Relaxed structures from a DFT study of gaseous Mo(EtCp)(CO)(NO); name: carbonyl(ethylcyclopentadienyl)(nitrosyl)molybdenum

They can include metastable forms and fragments. An ion may have rearranged or come apart. Learned potentials proposed many of the starting structures.

The neutral form of Mo(EtCp)(CO)(NO) (8 C, 9 H, 1 Mo, 1 N and 2 O atoms, singlet), relaxed in ωB97X-D3(BJ):
21
pbc="F F F"
Mo -0.515 -0.927 1.318
C 1.687 -0.375 0.742
C 0.735 0.294 -0.113
C 0.685 0.206 -1.617
C -0.681 0.531 -2.215
C -0.007 1.185 0.727
C 0.472 1.073 2.073
C 1.509 0.103 2.065
H 2.429 -1.102 0.414
H 0.996 -0.807 -1.919
H 1.445 0.895 -2.027
H -0.664 0.417 -3.31
H -0.982 1.568 -1.996
H -1.457 -0.137 -1.81
H -0.798 1.856 0.393
H 0.124 1.642 2.933
H 2.061 -0.239 2.943
C -0.679 -2.335 -0.046
O -0.743 -3.032 -0.962
N -2.256 -0.595 1.265
O -3.363 -0.223 1.14

The cation of Mo(EtCp)(CO)(NO) (8 C, 9 H, 1 Mo, 1 N and 2 O atoms, charge +1, doublet), relaxed in ωB97X-D3(BJ):
21
pbc="F F F"
Mo -0.935 -0.322 0.014
C 0.177 1.604 0.513
C 1.1 0.691 -0.086
C 2.041 -0.202 0.691
C 1.263 -1.492 1.012
C 0.696 0.468 -1.437
C -0.501 1.216 -1.659
C -0.823 1.914 -0.46
H 0.225 1.99 1.531
H 2.357 0.297 1.618
H 2.945 -0.436 0.112
H 1.768 -2.129 1.754
H 1.106 -2.122 0.118
H 0.284 -1.292 1.543
H 1.202 -0.168 -2.164
H -1.063 1.265 -2.593
H -1.665 2.593 -0.322
C -2.033 -1.606 -1.243
O -2.645 -2.233 -1.955
N -2.318 -0.159 1.154
O -3.18 0.122 1.858

The anion of Mo(EtCp)(CO)(NO) (8 C, 9 H, 1 Mo, 1 N and 2 O atoms, charge -1, doublet), relaxed in ωB97X-D3(BJ):
21
pbc="F F F"
Mo -0.753 -0.154 1.386
C 1.466 -0.739 0.715
C 0.869 0.025 -0.341
C 0.637 -0.461 -1.749
C -0.582 0.158 -2.433
C 0.638 1.337 0.174
C 1.095 1.383 1.527
C 1.598 0.097 1.863
H 1.765 -1.786 0.644
H 0.518 -1.557 -1.719
H 1.541 -0.263 -2.357
H -0.717 -0.25 -3.449
H -0.48 1.252 -2.522
H -1.487 -0.048 -1.84
H 0.192 2.168 -0.372
H 1.042 2.247 2.191
H 2.01 -0.2 2.828
C -1.63 -1.7 0.634
O -2.113 -2.622 0.085
N -2.276 0.382 2.132
O -3.332 0.734 2.603
